Relaxed crystal structures

NaMg4 (I4/mmm), relaxed in r2SCAN:
{"group": "I4/mmm", "cell": {"a": 3.157, "c": 26.343}, "sites": [["Na", "2a", 0, 0, 0], ["Mg", "4e", 0, 0, 0.1219], ["Mg", "4e", 0, 0, 0.2927]]}

NaMg4 (I4/m), relaxed in r2SCAN:
{"group": "I4/m", "cell": {"a": 7.172, "c": 4.748}, "sites": [["Na", "2a", 0, 0, 0], ["Mg", "8h", 0.197, 0.4083, 0]]}

NaMg4 (P-6), relaxed in r2SCAN:
{"group": "P-6", "cell": {"a": 6.355, "c": 54.592}, "sites": [["Mg", "1a", 0, 0, 0], ["Mg", "3j", 0.5, 0, 0], ["Mg", "2h", "1/3", "2/3", 0.0472], ["Mg", "6l", 0.8333, 0.1667, 0.0472], ["Mg", "2g", 0, 0, 0.0945], ["Mg", "6l", 0.5, 0, 0.0944], ["Mg", "2h", "1/3", "2/3", 0.1416], ["Mg", "6l", 0.8333, 0.1667, 0.1416], ["Mg", "2g", 0, 0, 0.1888], ["Mg", "6l", 0.5, 0.0001, 0.1888], ["Mg", "2h", "1/3", "2/3", 0.2358], ["Mg", "6l", 0.8335, 0.1665, 0.2359], ["Mg", "2g", 0, 0, 0.2837], ["Mg", "6l", 0.5008, 0.0015, 0.2831], ["Mg", "2h", "1/3", "2/3", 0.3291], ["Mg", "6l", 0.8332, 0.1669, 0.3316], ["Na", "2g", 0, 0, 0.3857], ["Na", "2h", "1/3", "2/3", 0.3868], ["Na", "2i", "2/3", "1/3", 0.3858], ["Na", "6l", 0.3333, 0.0008, 0.4431], ["Na", "1b", 0, 0, 0.5], ["Na", "1d", "1/3", "2/3", 0.5], ["Na", "1f", "2/3", "1/3", 0.5]]}

NaMg4 (Pbcm), relaxed in r2SCAN:
{"group": "Pbcm", "cell": {"a": 72.274, "b": 5.492, "c": 5.157}, "sites": [["Mg", "4d", 0.011, 0.0828, 0.25], ["Mg", "4d", 0.0331, 0.5827, 0.25], ["Mg", "4d", 0.0551, 0.0828, 0.25], ["Mg", "4d", 0.0771, 0.5829, 0.25], ["Mg", "4d", 0.0991, 0.0827, 0.25], ["Mg", "4d", 0.1212, 0.5827, 0.25], ["Mg", "4d", 0.1432, 0.0829, 0.25], ["Mg", "4d", 0.1652, 0.5826, 0.25], ["Mg", "4d", 0.1873, 0.0825, 0.25], ["Mg", "4d", 0.2093, 0.5828, 0.25], ["Mg", "4d", 0.2313, 0.0832, 0.25], ["Mg", "4d", 0.2533, 0.5829, 0.25], ["Mg", "4d", 0.2755, 0.0826, 0.25], ["Mg", "4d", 0.2976, 0.5826, 0.25], ["Mg", "4d", 0.32, 0.0818, 0.25], ["Mg", "4d", 0.3414, 0.5735, 0.25], ["Na", "4d", 0.3707, 0.0265, 0.25], ["Na", "4d", 0.4073, 0.5045, 0.25], ["Na", "4d", 0.4443, 0.0008, 0.25], ["Na", "4d", 0.4815, 0.4999, 0.25]]}

NaMg4 (P21/m), relaxed in r2SCAN:
{"group": "P2_1/m", "cell": {"a": 5.454, "b": 3.253, "c": 112.82, "beta": 88.98}, "sites": [["Mg", "2e", 0.0748, 0.25, 0.0114], ["Mg", "2e", 0.5749, 0.75, 0.0114], ["Mg", "2e", 0.4087, 0.25, 0.0342], ["Mg", "2e", 0.9087, 0.75, 0.0342], ["Mg", "2e", 0.0584, 0.25, 0.0569], ["Mg", "2e", 0.5584, 0.75, 0.0569], ["Mg", "2e", 0.3923, 0.25, 0.0797], ["Mg", "2e", 0.8923, 0.75, 0.0797], ["Mg", "2e", 0.0419, 0.25, 0.1025], ["Mg", "2e", 0.5419, 0.75, 0.1025], ["Mg", "2e", 0.3755, 0.25, 0.1253], ["Mg", "2e", 0.8755, 0.75, 0.1253], ["Mg", "2e", 0.0249, 0.25, 0.148], ["Mg", "2e", 0.525, 0.75, 0.148], ["Mg", "2e", 0.3586, 0.25, 0.1708], ["Mg", "2e", 0.8586, 0.75, 0.1708], ["Mg", "2e", 0.0085, 0.25, 0.1936], ["Mg", "2e", 0.5085, 0.75, 0.1936], ["Mg", "2e", 0.3427, 0.25, 0.2164], ["Mg", "2e", 0.8428, 0.75, 0.2164], ["Mg", "2e", -0.0071, 0.25, 0.2392], ["Mg", "2e", 0.4929, 0.75, 0.2392], ["Mg", "2e", 0.3272, 0.25, 0.262], ["Mg", "2e", 0.8272, 0.75, 0.2619], ["Mg", "2e", -0.0228, 0.25, 0.2847], ["Mg", "2e", 0.4769, 0.75, 0.2848], ["Mg", "2e", 0.3124, 0.25, 0.3076], ["Mg", "2e", 0.81, 0.75, 0.3074], ["Mg", "2e", -0.0375, 0.25, 0.3298], ["Mg", "2e", 0.4553, 0.75, 0.3307], ["Mg", "2e", 0.2989, 0.25, 0.3552], ["Mg", "2e", 0.8034, 0.75, 0.3518], ["Na", "2e", 0.7936, 0.25, 0.3768], ["Na", "2e", 0.2887, 0.75, 0.391], ["Na", "2e", 0.7826, 0.25, 0.4086], ["Na", "2e", 0.2769, 0.75, 0.425], ["Na", "2e", 0.771, 0.25, 0.4417], ["Na", "2e", 0.2651, 0.75, 0.4583], ["Na", "2e", 0.7591, 0.25, 0.475], ["Na", "2e", 0.2531, 0.75, 0.4917]]}

NaMg4 (P-3), relaxed in r2SCAN:
{"group": "P-3", "cell": {"a": 5.53, "c": 71.296}, "sites": [["Mg", "6g", 0.3333, 0, 0.0181], ["Mg", "6g", 0.6667, 0, 0.0542], ["Mg", "6g", 0.3333, 0, 0.0904], ["Mg", "6g", 0.6667, 0, 0.1266], ["Mg", "6g", 0.3333, 0, 0.1627], ["Mg", "6g", 0.6667, 0, 0.1989], ["Mg", "6g", 0.3333, 0, 0.235], ["Mg", "6g", 0.6668, 0.0001, 0.2712], ["Mg", "6g", 0.3332, -0.0003, 0.3073], ["Mg", "6g", 0.6705, 0.0045, 0.3435], ["Na", "2d", "1/3", "2/3", 0.3817], ["Na", "2c", 0, 0, 0.3869], ["Na", "2d", "2/3", "1/3", 0.41], ["Na", "2d", "1/3", "2/3", 0.4304], ["Na", "2c", 0, 0, 0.4444], ["Na", "2d", "2/3", "1/3", 0.4644], ["Na", "2d", "1/3", "2/3", 0.4821], ["Na", "1b", 0, 0, 0.5]]}

NaMg4 (I-4), relaxed in r2SCAN:
{"group": "I-4", "cell": {"a": 13.438, "c": 8.514}, "sites": [["Na", "2a", 0, 0, 0], ["Na", "8g", 0.2007, 0.3994, 0.0003], ["Na", "2d", 0, 0.5, 0.75], ["Mg", "8g", 0.0998, 0.2, 0.2484], ["Mg", "8g", 0.2529, 0.498, 0.6226], ["Mg", "8g", 0.4491, 0.8971, 0.629], ["Mg", "8g", 0.6503, 0.3009, 0.6263], ["Mg", "8g", 0.8483, 0.7016, 0.6208], ["Mg", "8g", 0.0489, 0.0995, 0.6243]]}

NaMg4 (Pbcm), relaxed in r2SCAN:
{"group": "Pbcm", "cell": {"a": 36.01, "b": 5.505, "c": 5.151}, "sites": [["Mg", "4d", 0.0221, 0.0828, 0.25], ["Mg", "4d", 0.0663, 0.5828, 0.25], ["Mg", "4d", 0.1105, 0.0827, 0.25], ["Mg", "4d", 0.1548, 0.583, 0.25], ["Mg", "4d", 0.1989, 0.0831, 0.25], ["Mg", "4d", 0.2432, 0.5831, 0.25], ["Mg", "4d", 0.288, 0.0824, 0.25], ["Mg", "4d", 0.3308, 0.5739, 0.25], ["Na", "4d", 0.3897, 0.0263, 0.25], ["Na", "4d", 0.4632, 0.5052, 0.25]]}
